Relaxed structures: RbNa2H3

In RbNa2H3, every Na atom was replaced by Li, K or Ag. Each began in the structure of RbNa2H3, and the atoms and the lattice relaxed within its symmetry.

RbLi2H3 (started in Immm), relaxed in PBEsol (VASP):
{"group": "I4/mmm", "cell": {"a": 3.927, "c": 9.977}, "sites": [["H", "2b", 0, 0, 0.5], ["H", "4d", 0, 0.5, 0.25], ["Li", "4e", 0, 0, 0.3094], ["Rb", "2a", 0, 0, 0]]}

RbLi2H3 (Immm), relaxed in r2SCAN+D4 (our DFT code):
{"group": "Immm", "cell": {"a": 3.951, "b": 3.957, "c": 10.04}, "sites": [["H", "2c", 0, 0, 0.5], ["H", "4j", 0, 0.5, 0.2502], ["Li", "4i", 0, 0, 0.3098], ["Rb", "2a", 0, 0, 0]]}

RbK2H3 (Immm), unstable to distortion according to a learned potential, relaxed in PBEsol (VASP):
{"group": "Immm", "cell": {"a": 3.963, "b": 5.356, "c": 13.809}, "sites": [["H", "2c", 0, 0, 0.5], ["H", "4j", 0, 0.5, 0.3211], ["K", "4i", 0, 0, 0.3156], ["Rb", "2a", 0, 0, 0]]}

RbK2H3 (Immm), unstable to distortion according to a learned potential, relaxed in r2SCAN+D4 (our DFT code):
{"group": "Immm", "cell": {"a": 3.96, "b": 5.374, "c": 13.924}, "sites": [["H", "2c", 0, 0, 0.5], ["H", "4j", 0, 0.5, 0.3208], ["K", "4i", 0, 0, 0.3159], ["Rb", "2a", 0, 0, 0]]}

RbAg2H3 (Immm), unstable to distortion according to a learned potential, relaxed in PBEsol (VASP):
{"group": "Immm", "cell": {"a": 3.309, "b": 5.006, "c": 10.424}, "sites": [["Ag", "4i", 0, 0, 0.3199], ["H", "2c", 0, 0, 0.5], ["H", "4j", 0, 0.5, 0.2599], ["Rb", "2a", 0, 0, 0]]}

RbAg2H3 (Immm), unstable to distortion according to a learned potential, relaxed in r2SCAN+D4 (our DFT code):
{"group": "Immm", "cell": {"a": 3.307, "b": 5.105, "c": 10.487}, "sites": [["Ag", "4i", 0, 0, 0.3211], ["H", "2c", 0, 0, 0.5], ["H", "4j", 0, 0.5, 0.2603], ["Rb", "2a", 0, 0, 0]]}

RbAg2H3 (Immm), held on the lattice of RbNa2H3, relaxed in r2SCAN (our DFT code):
{"group": "Immm", "cell": {"a": 3.874, "b": 4.755, "c": 11.95}, "sites": [["Ag", "4i", 0, 0, 0.3244], ["H", "2c", 0, 0, 0.5], ["H", "4j", 0, 0.5, 0.2037], ["Rb", "2a", 0, 0, 0]]}

RbAg2H3 (Immm), held on the lattice of RbNa2H3, relaxed in PBEsol (VASP):
{"group": "Immm", "cell": {"a": 3.822, "b": 4.738, "c": 11.922}, "sites": [["Ag", "4i", 0, 0, 0.3242], ["H", "2c", 0, 0, 0.5], ["H", "4j", 0, 0.5, 0.202], ["Rb", "2a", 0, 0, 0]]}

RbAg2H3 (Immm), held on the lattice of RbNa2H3, relaxed in r2SCAN+D4 (our DFT code):
{"group": "Immm", "cell": {"a": 3.856, "b": 4.736, "c": 11.899}, "sites": [["Ag", "4i", 0, 0, 0.3227], ["H", "2c", 0, 0, 0.5], ["H", "4j", 0, 0.5, 0.2058], ["Rb", "2a", 0, 0, 0]]}
